Relaxed structures from a DFT study of the reaction N-H* + SiMe3(NMe2) → N-SiMe3* + HNMe2 (first ligand exchange) on amorphous Si3N4 with 4.3 NH2 and 4.3 NH per nm²

They can include metastable forms and reference structures, such as a clean host or a free molecule. Learned potentials proposed many of the starting structures, and made any amorphous part.

A slab (C3H36N46Si32), relaxed in r2SCAN+rVV10 with the first 39 atoms held:
117
Lattice="10.7284 0 0 0.5929 10.8538 0 0 0 27.5" pbc="T T F"
H 2.188 4.547 6
H 5.754 2.33 6.18
H 10.494 4.261 6.169
H 3.997 7.335 6.398
H 6.981 8.052 6.417
H 3.483 2.948 6.589
H 6.258 10.457 6.727
H 5.228 4.859 6.786
Si 1.007 4.577 6.898
H 1.956 8.568 7.009
H 10.335 1.802 7.178
N 3.734 6.919 7.282
Si 5.192 1.868 7.478
N 3.711 2.662 7.536
N 8.811 6.255 7.483
H 2.967 10.382 7.474
N 5.474 0.144 7.553
H 8.732 0.884 7.605
H 11.187 8.916 7.608
N 0.959 6.191 7.706
Si 7.428 7.49 7.714
N 8.138 0.096 7.828
Si 4.791 5.75 7.882
Si 2.231 7.385 7.867
N 10.335 8.554 8.019
N 1.193 3.546 8.275
Si 10.277 6.88 8.401
N 3.258 10.443 8.433
Si 10.619 2.415 8.501
N 6.178 6.616 8.522
Si 6.697 0.455 8.707
N 6.376 2.136 8.839
Si 2.889 3.427 8.774
Si 9.291 9.658 8.783
Si 8.696 4.95 8.914
N 7.897 8.588 8.904
N 9.094 3.269 8.985
N 3.942 4.813 9.137
N 2.371 7.853 9.543
Si 2.253 0.796 9.611
N 0.534 1.142 9.565
Si 3.472 9.262 9.637
Si 7.492 3.033 9.843
N 9.796 5.97 9.79
N 7.276 4.75 9.9
N 3.074 2.261 9.994
N 4.976 8.641 9.984
Si 6.626 8.93 10.011
Si 6.409 6.204 10.221
N 7.103 10.533 10.341
N 9.648 10.517 10.304
Si 3.915 5.085 10.822
N 3.394 10.564 10.808
Si 10.522 0.264 10.899
Si 1.997 7.074 11.111
N 4.996 6.275 11.229
N 6.941 7.641 11.154
N 2.299 5.344 11.275
N 7.771 2.46 11.464
Si 10.051 5.75 11.452
Si 8.434 10.294 11.491
Si 3.64 2.439 11.62
N 4.633 3.78 11.608
Si 4.775 7.951 11.619
N 0.959 9.677 11.612
N 10.528 4.111 11.817
N 0.411 7.044 11.762
N 3.077 8.022 12.136
N 4.718 1.245 12.221
N 10.451 1.351 12.276
Si 9.422 2.783 12.27
N 8.97 8.821 12.321
Si 4.322 10.705 12.274
Si 1.463 4.262 12.397
Si 10.643 8.556 12.415
Si 6.424 1.74 12.525
H 5.03 4.048 12.499
N 8.745 6.038 12.521
N 2.208 2.687 12.575
Si 7.894 7.494 12.581
N 5.217 9.289 12.684
Si 2.138 9.36 12.844
H 6.181 9.581 12.821
N 7.271 0.283 12.858
Si 1.243 1.402 13.23
H 8.515 5.275 13.15
N 2.908 10.837 13.324
H 8.138 10.827 13.777
N 6.213 2.739 13.893
N 8.987 3.251 13.884
N 0.857 8.8 13.872
N 1.6 4.97 13.955
N 7.001 7.505 14.039
H 6.117 8.004 14.006
H 6.783 3.544 14.092
H 1.329 5.935 14.077
H 8.447 2.583 14.422
H 5.324 2.75 14.365
H 9.823 3.47 14.417
H 0.951 8.14 14.63
N 0.759 1.85 14.831
H 1.357 4.404 14.755
H 10.693 1.326 15.176
H 9.803 6.559 15.197
H 1.51 1.746 15.503
H 7.519 4.666 15.681
Si 7.446 7.139 15.678
H 9.664 8.257 15.684
H 5.86 5.24 15.929
C 9.299 7.247 15.883
C 6.908 5.421 16.182
H 6.9 9.411 16.519
H 5.497 8.348 16.618
C 6.581 8.394 16.76
H 9.587 6.973 16.902
H 7.024 5.272 17.259
H 6.782 8.22 17.82
